Relaxed surfaces of Nb2WRe5N12 (Amm2)

Miller indices refer to the conventional cell with roughly a = 10.3 Å, b = 8.5 Å, c = 4.9 Å. A slab's termination, or an adsorbate's site, needn't be the most stable one. Unless it was free, the lattice is the bulk crystal's, which may come from another functional.

A (100) slab with N6Re3 beyond the crystal's formula (N18Nb2Re8W), relaxed in PBEsol:
29
Lattice="4.909 0 0 2.4566 4.2501 0 0 0 27.7043" pbc="T T F"
N 3.275 0.001 7.489
N 5.726 1.415 7.489
N 3.271 2.839 7.49
Re 1.654 0.001 8.688
Re 4.082 1.433 8.683
Re 6.536 2.819 8.688
N 3.274 0.003 9.96
N 5.724 1.417 9.96
N 3.276 2.829 9.962
Nb 2.461 4.242 11.182
N 1.602 0.019 12.6
N 4.107 1.39 12.6
N 6.547 2.873 12.6
Re 3.24 0.009 13.852
Re 5.736 1.45 13.852
W 3.283 2.818 13.852
N 1.602 0.019 15.104
N 4.107 1.39 15.104
N 6.547 2.873 15.104
Nb 2.461 4.242 16.522
N 3.274 0.003 17.744
N 5.724 1.417 17.744
N 3.276 2.829 17.742
Re 1.654 0.001 19.016
Re 4.082 1.433 19.021
Re 6.536 2.819 19.016
N 3.275 0.001 20.216
N 5.726 1.415 20.216
N 3.271 2.839 20.215

A (100) slab with N10Re6 beyond the crystal's formula (N34Nb4Re16W2), relaxed in PBEsol:
56
Lattice="4.909 0 0 -0.0042 8.5002 0 0 0 27.7043" pbc="T T F"
N 1.63 0.057 7.53
N 1.654 2.801 7.517
N 4.083 4.199 7.495
N 1.622 5.665 7.469
N 4.08 7.14 7.503
Re 0.869 1.447 8.73
Re 3.261 2.838 8.692
Re 0.8 4.25 8.684
Re 3.272 5.677 8.658
Re 0.82 7.074 8.686
Re 3.228 8.483 8.676
N 4.084 1.416 9.892
N 1.647 5.657 9.93
N 1.621 2.858 9.99
N 4.089 4.271 9.954
N 4.09 7.068 9.96
N 1.632 8.482 9.991
Nb 4.885 0.003 11.161
Nb 2.463 4.24 11.23
N 3.299 0.029 12.6
N 0.793 1.398 12.597
N 3.274 2.875 12.599
N 0.846 4.283 12.594
N 3.254 5.657 12.601
N 0.804 7.14 12.602
Re 1.66 0.02 13.852
Re 4.077 1.456 13.852
W 1.62 2.824 13.852
Re 4.13 4.27 13.852
Re 1.616 5.72 13.852
W 4.073 7.084 13.852
N 3.299 0.029 15.104
N 0.793 1.398 15.107
N 3.274 2.875 15.105
N 0.846 4.283 15.11
N 3.254 5.657 15.103
N 0.804 7.14 15.102
Nb 4.885 0.003 16.544
Nb 2.463 4.24 16.475
N 1.621 2.858 17.715
N 4.09 7.068 17.745
N 1.632 8.482 17.714
N 4.084 1.416 17.812
N 4.089 4.271 17.75
N 1.647 5.657 17.775
Re 0.869 1.447 18.974
Re 3.261 2.838 19.012
Re 0.8 4.25 19.02
Re 3.272 5.677 19.047
Re 0.82 7.074 19.018
Re 3.228 8.483 19.029
N 1.63 0.057 20.174
N 1.654 2.801 20.187
N 4.083 4.199 20.209
N 1.622 5.665 20.235
N 4.08 7.14 20.202

A (100) slab with N4Re3 beyond the crystal's formula (N16Nb2Re8W), relaxed in PBEsol:
27
Lattice="4.909 0 0 2.4566 4.2501 0 0 0 27.7043" pbc="T T F"
N 5.719 1.409 7.524
N 3.264 2.843 7.525
Re 1.616 0.002 8.705
Re 4.101 1.472 8.69
Re 1.648 2.777 8.693
N 3.284 0.002 9.869
N 5.73 1.43 10.002
N 3.281 2.814 10.004
Nb 2.455 4.242 11.165
N 1.578 0.022 12.604
N 4.082 1.387 12.597
N 6.522 2.876 12.598
Re 3.217 0.009 13.852
Re 5.711 1.452 13.852
W 3.256 2.819 13.852
N 1.578 0.022 15.101
N 4.082 1.387 15.107
N 6.522 2.876 15.107
Nb 2.455 4.242 16.539
N 5.73 1.43 17.702
N 3.281 2.814 17.7
N 3.284 0.002 17.836
Re 1.616 0.002 18.999
Re 4.101 1.472 19.014
Re 1.648 2.777 19.011
N 5.719 1.409 20.181
N 3.264 2.843 20.179
